Relaxed structures: R-3m CaCN2(01-12) on R-3m Sb2Te3(0001)

4 cells of CaCN2(01-12) on 5 of Sb2Te3(0001), with [2-1-10] along [10-10]; the film is strained by +1.1% and −0.5% in the plane and +0.6% along its normal. The learned potential PET-MAD placed the film on the substrate, for up to three pairs of terminations. DFT then relaxed up to 6 Å on each side of the interface, with the rest of the substrate held and the rest of the film rigid, and the same atoms of each slab alone.

The interface (28 C, 28 Ca, 56 N, 30 Sb and 45 Te atoms), relaxed in r2SCAN+rVV10:
187
Lattice="0 7.4168 0 -10.7052 -3.7084 0 0 0 64" pbc="T T F"
Te -8.559 0 7.397
Te -4.277 0 7.397
Te -10.701 3.709 7.397
Te -6.418 3.709 7.397
Te -2.136 3.709 7.397
Sb -8.56 -2.469 9.089
Sb -10.701 1.239 9.089
Sb -6.419 1.239 9.089
Sb -2.137 1.239 9.089
Sb -4.278 4.948 9.089
Te -10.703 -1.234 11.061
Te -6.421 -1.234 11.061
Te -8.562 2.474 11.061
Te -4.28 2.474 11.061
Te -2.139 6.183 11.061
Sb -8.564 0 13.028
Sb -4.282 0 13.028
Sb 0 0 13.028
Sb -6.423 3.708 13.028
Sb -2.141 3.708 13.028
Te -8.564 -2.472 14.73
Te -6.423 1.236 14.73
Te -2.141 1.236 14.73
Te -4.282 4.944 14.73
Te 0 4.944 14.73
Te -6.423 -1.236 17.759
Te -8.564 2.472 17.759
Te -4.282 2.472 17.759
Te 0 2.472 17.759
Te -2.141 6.181 17.759
Sb -8.564 0 19.46
Sb -4.282 0 19.46
Sb 0 0 19.46
Sb -6.423 3.708 19.46
Sb -2.141 3.708 19.46
Te -8.564 -2.472 21.433
Te -6.423 1.236 21.433
Te -2.141 1.236 21.433
Te -4.282 4.944 21.433
Te 0 4.944 21.433
Sb -6.423 -1.236 23.407
Sb -8.564 2.472 23.407
Sb -4.282 2.472 23.407
Sb 0 2.472 23.407
Sb -2.141 6.181 23.407
Te -8.564 0 25.108
Te -4.282 0 25.108
Te 0 0 25.108
Te -6.423 3.708 25.108
Te -2.141 3.708 25.108
Te -8.564 -2.472 28.137
Te -6.423 1.236 28.137
Te -2.141 1.236 28.137
Te -4.282 4.944 28.137
Te 0 4.944 28.137
Sb -6.423 -1.236 29.838
Sb -8.564 2.472 29.838
Sb -4.282 2.472 29.838
Sb 0 2.472 29.838
Sb -2.141 6.181 29.838
Te -10.703 -3.705 31.834
Te -8.569 -0.008 31.787
Te -4.285 -0.006 31.8
Te -6.413 3.711 31.835
Te -2.14 3.703 31.823
Sb -8.561 -2.539 33.807
Sb -6.431 1.222 33.772
Sb -2.14 1.177 33.785
Sb -4.292 4.921 33.821
Sb -0.008 4.949 33.797
Te -0.023 2.449 35.434
Te -4.306 2.456 35.448
Te -6.426 -1.248 35.492
Te -8.543 2.459 35.5
Te -2.108 6.161 35.524
N -9.031 0.611 38.321
N -3.68 0.6 38.329
N -3.677 4.33 38.345
N -9.034 -3.092 38.353
Ca -10.48 -1.24 38.742
Ca -5.141 -1.244 38.709
C -7.866 0.614 38.683
C -2.514 0.609 38.687
Ca -10.495 2.467 38.699
Ca -5.127 2.466 38.73
C -7.866 4.318 38.7
C -2.51 4.323 38.697
N -6.686 0.621 39.053
N -1.333 0.615 39.053
N -6.681 4.309 39.056
N -1.327 4.32 39.057
N -10.3 -1.237 41.131
N -4.947 -1.238 41.106
N -10.296 2.469 41.094
N -4.944 2.467 41.118
Ca -6.487 0.612 41.533
Ca -1.133 0.609 41.533
Ca -6.485 4.319 41.534
Ca -1.134 4.324 41.534
C -9.161 -1.243 41.587
C -3.812 -1.242 41.572
C -9.163 2.465 41.566
C -3.807 2.464 41.58
N -8.02 -1.248 42.039
N -8.029 2.461 42.036
N -2.669 2.461 42.038
N -2.675 6.171 42.037
N -6.127 0.654 43.939
N -0.774 0.654 43.939
N -6.127 4.363 43.939
N -0.774 4.363 43.939
C -10.374 -3.144 44.464
Ca -7.698 -1.286 44.464
C -10.374 0.564 44.464
C -5.022 0.564 44.464
Ca -7.698 2.422 44.464
Ca -2.345 2.422 44.464
C -5.022 4.272 44.464
Ca -2.345 6.131 44.464
N -9.27 0.478 44.991
N -3.917 0.478 44.991
N -9.27 4.186 44.991
N -3.917 4.186 44.991
N -7.371 -1.2 46.876
N -7.371 2.508 46.876
N -2.018 2.509 46.876
N -2.018 6.217 46.876
C -6.266 -1.29 47.402
Ca -8.941 0.568 47.402
Ca -3.589 0.568 47.402
C -6.266 2.418 47.402
C -0.913 2.418 47.402
Ca -8.941 4.277 47.402
Ca -3.589 4.277 47.402
C -0.913 6.127 47.402
N -10.513 -1.376 47.929
N -5.161 -1.376 47.929
N -10.513 2.332 47.929
N -5.161 2.332 47.929
N -8.614 0.654 49.814
N -3.262 0.654 49.814
N -8.614 4.363 49.814
N -3.262 4.363 49.814
Ca -10.185 -1.286 50.34
Ca -4.833 -1.286 50.34
C -7.509 0.564 50.34
C -2.157 0.564 50.34
Ca -10.185 2.422 50.34
Ca -4.833 2.422 50.34
C -7.509 4.272 50.34
C -2.157 4.272 50.34
N -6.404 0.478 50.866
N -1.052 0.478 50.866
N -6.404 4.186 50.866
N -1.052 4.186 50.866
N -9.832 -1.328 52.775
N -4.48 -1.328 52.775
N -9.832 2.381 52.775
N -4.48 2.381 52.775
C -8.703 -1.331 53.253
Ca -6.025 0.525 53.302
Ca -0.673 0.525 53.302
C -8.703 2.377 53.253
C -3.351 2.377 53.253
Ca -6.025 4.233 53.302
Ca -0.673 4.233 53.302
C -3.351 6.086 53.253
N -7.576 -1.33 53.731
N -7.576 2.378 53.731
N -2.223 2.378 53.731
N -2.223 6.087 53.731
N -5.796 0.525 55.802
N -0.444 0.525 55.802
N -5.796 4.233 55.802
N -0.444 4.233 55.802
Ca -7.364 -1.326 56.126
Ca -7.364 2.382 56.126
Ca -2.012 2.382 56.126
Ca -2.012 6.09 56.126
C -9.975 -3.182 56.2
C -9.975 0.526 56.2
C -4.622 0.526 56.2
C -4.622 4.235 56.2
N -8.816 0.529 56.572
N -3.464 0.529 56.572
N -8.816 4.238 56.572
N -3.464 4.238 56.572

The strained slab of R-3m CaCN2(01-12) alone (28 C, 28 Ca and 56 N atoms), relaxed in r2SCAN+rVV10:
112
Lattice="0 7.4168 0 -10.7052 -3.7084 0 0 0 32" pbc="T T F"
N -9.018 -3.093 6.892
N -9.018 0.616 6.892
N -3.666 0.616 6.892
N -3.666 4.324 6.892
Ca -10.464 -1.239 7.304
Ca -5.112 -1.239 7.304
C -7.855 0.615 7.255
C -2.503 0.615 7.255
Ca -10.464 2.469 7.304
Ca -5.112 2.469 7.304
C -7.855 4.323 7.255
C -2.503 4.323 7.255
N -6.674 0.614 7.63
N -1.322 0.615 7.63
N -6.674 4.323 7.63
N -1.322 4.323 7.63
N -10.281 -1.238 9.693
N -4.929 -1.238 9.693
N -10.281 2.471 9.693
N -4.929 2.471 9.693
Ca -6.475 0.613 10.113
Ca -1.123 0.613 10.113
Ca -6.475 4.322 10.113
Ca -1.123 4.322 10.113
C -9.148 -1.241 10.164
C -3.795 -1.241 10.164
C -9.148 2.467 10.164
C -3.795 2.467 10.164
N -8.013 -1.246 10.631
N -8.013 2.462 10.631
N -2.66 2.462 10.631
N -2.66 6.171 10.631
N -6.102 0.656 12.535
N -0.749 0.656 12.535
N -6.102 4.365 12.535
N -0.749 4.365 12.535
C -10.349 -3.142 13.061
Ca -7.673 -1.284 13.061
C -10.349 0.566 13.061
C -4.997 0.566 13.061
Ca -7.673 2.424 13.061
Ca -2.32 2.424 13.061
C -4.997 4.274 13.061
Ca -2.32 6.133 13.061
N -9.244 0.48 13.588
N -3.892 0.48 13.588
N -9.244 4.188 13.588
N -3.892 4.188 13.588
N -7.346 -1.198 15.473
N -7.346 2.51 15.473
N -1.993 2.51 15.473
N -1.993 6.219 15.473
C -6.24 -1.288 15.999
Ca -8.916 0.57 15.999
Ca -3.564 0.57 15.999
C -6.24 2.42 15.999
C -0.888 2.42 15.999
Ca -8.916 4.278 15.999
Ca -3.564 4.278 15.999
C -0.888 6.129 15.999
N -10.488 -1.375 16.525
N -5.136 -1.375 16.525
N -10.488 2.334 16.525
N -5.136 2.334 16.525
N -8.589 0.656 18.41
N -3.237 0.656 18.41
N -8.589 4.365 18.41
N -3.237 4.365 18.41
Ca -10.16 -1.284 18.936
Ca -4.808 -1.284 18.936
C -7.484 0.566 18.936
C -2.132 0.566 18.936
Ca -10.16 2.424 18.936
Ca -4.808 2.424 18.936
C -7.484 4.274 18.936
C -2.132 4.274 18.936
N -6.379 0.48 19.463
N -1.027 0.48 19.463
N -6.379 4.188 19.463
N -1.027 4.188 19.463
N -9.807 -1.326 21.372
N -4.455 -1.326 21.372
N -9.807 2.382 21.372
N -4.455 2.382 21.372
C -8.678 -1.329 21.849
C -8.678 2.379 21.849
C -3.326 2.379 21.849
C -3.326 6.088 21.849
Ca -6 0.527 21.899
Ca -0.648 0.527 21.899
Ca -6 4.235 21.899
Ca -0.648 4.235 21.899
N -7.551 -1.328 22.328
N -7.551 2.38 22.328
N -2.198 2.38 22.328
N -2.198 6.088 22.328
N -5.771 0.527 24.399
N -0.418 0.527 24.399
N -5.771 4.235 24.399
N -0.418 4.235 24.399
Ca -7.339 -1.325 24.723
Ca -7.339 2.384 24.723
Ca -1.987 2.384 24.723
Ca -1.987 6.092 24.723
C -9.949 -3.18 24.797
C -9.949 0.528 24.797
C -4.597 0.528 24.797
C -4.597 4.237 24.797
N -8.791 0.531 25.168
N -3.438 0.531 25.168
N -8.791 4.239 25.168
N -3.438 4.239 25.168
